Relaxed point defects in Ba4Sc2Hf2O11 (P4/mmm)

Each is one defect in a periodic cell, named by the atoms that it adds and removes. Nearby atoms may have rearranged, and its site needn't be the most stable one. Unless it was free, the lattice is the bulk crystal's, which may come from another functional.

One O vacancy (Ba20Hf10O54Sc10, net moment 2 μB), relaxed in r2SCAN:
94
Lattice="-4.1618 -8.3236 0 -8.3236 4.1618 0 4.1618 0 -16.5849" pbc="T T T"
O 0.039 -2.042 -14.799
O -2.081 0 -14.768
O -4.2 2.042 -14.798
O -4.236 -6.197 -14.698
O -1.971 -4.189 -14.698
O -6.352 -4.135 -14.695
O -4.088 -2.128 -14.7
O -6.311 -0.047 -14.672
O 2.15 0.048 -14.672
Sc -2.283 -6.228 -14.456
Sc -6.041 -2.096 -14.457
Sc -2.004 -2.08 -14.416
Sc 2.081 -2.081 -14.415
Sc -2.158 2.08 -14.415
O -1.991 -6.226 -12.484
Ba -8.34 -4.191 -12.485
Ba -4.162 -4.163 -12.485
Ba 0.016 -4.133 -12.486
O -6.335 -2.096 -12.486
O -2.015 -2.057 -12.458
O 2.083 -2.081 -12.451
Ba -4.153 0.006 -12.51
Ba -0.009 -0.005 -12.509
O -2.148 2.055 -12.456
O -4.161 -6.245 -10.462
O -4.164 -2.08 -10.464
Hf -2.077 -6.242 -10.381
O -6.23 -4.165 -10.401
O -2.095 -4.16 -10.397
O -8.324 -2.081 -10.353
Hf -6.247 -2.082 -10.384
Hf -2.081 -2.079 -10.365
O 0 -2.091 -10.381
O -6.235 -0.001 -10.397
O -2.081 0 -10.375
O 2.073 0.001 -10.4
Hf -6.244 2.081 -10.358
O -4.163 2.091 -10.373
Hf -2.081 2.079 -10.361
O -6.212 -6.236 -8.292
O -2.117 -6.245 -8.3
Ba -8.323 -4.157 -8.269
Ba -4.161 -4.164 -8.269
O -6.211 -2.087 -8.306
O -2.103 -2.085 -8.298
Ba -8.325 -0.007 -8.272
Ba -4.165 0.002 -8.271
Ba 0.002 0.003 -8.267
O -6.247 2.086 -8.293
Hf -6.247 -6.24 -6.188
O -4.162 -6.242 -6.163
Hf -2.078 -6.245 -6.194
O -10.405 -4.164 -6.202
O -6.244 -4.16 -6.203
O -2.078 -4.163 -6.206
O -8.32 -2.08 -6.241
Hf -6.237 -2.08 -6.209
O -4.16 -2.078 -6.203
Hf -2.082 -2.08 -6.203
O -0.003 -2.082 -6.222
O -6.245 -0.001 -6.223
O -2.082 0.001 -6.209
Hf -6.248 2.079 -6.202
O -4.165 2.077 -6.224
O -6.293 -6.243 -4.12
O -10.349 -2.082 -4.124
O -6.248 -2.059 -4.132
O -2.076 -2.079 -4.133
O -6.248 2.058 -4.129
Ba -8.324 -4.162 -4.017
Ba -4.161 -4.189 -4.017
Ba -8.338 -0.012 -4.031
Ba -4.149 0.009 -4.029
Ba 0 0.029 -4.016
Sc -6.236 -2.073 -2.167
Sc -2.08 -2.081 -2.172
Sc -6.251 2.073 -2.164
Sc -6.245 -6.241 -2.121
Sc -10.401 -2.083 -2.124
O -4.161 -6.243 -1.986
O -10.4 -4.18 -1.855
O -2.073 -4.151 -1.869
O -6.247 -4.143 -1.854
O -2.088 -0.011 -1.866
O -8.301 -2.086 -1.826
O -4.157 -2.08 -1.819
O -6.243 -0.001 -1.795
O -8.328 2.08 -1.811
O -4.185 2.085 -1.827
Ba -8.324 -4.162 -0.069
Ba -4.153 -4.169 -0.07
Ba -0.008 0.007 -0.068
Ba -8.337 -0.012 -0.033
Ba -4.149 0.011 -0.033
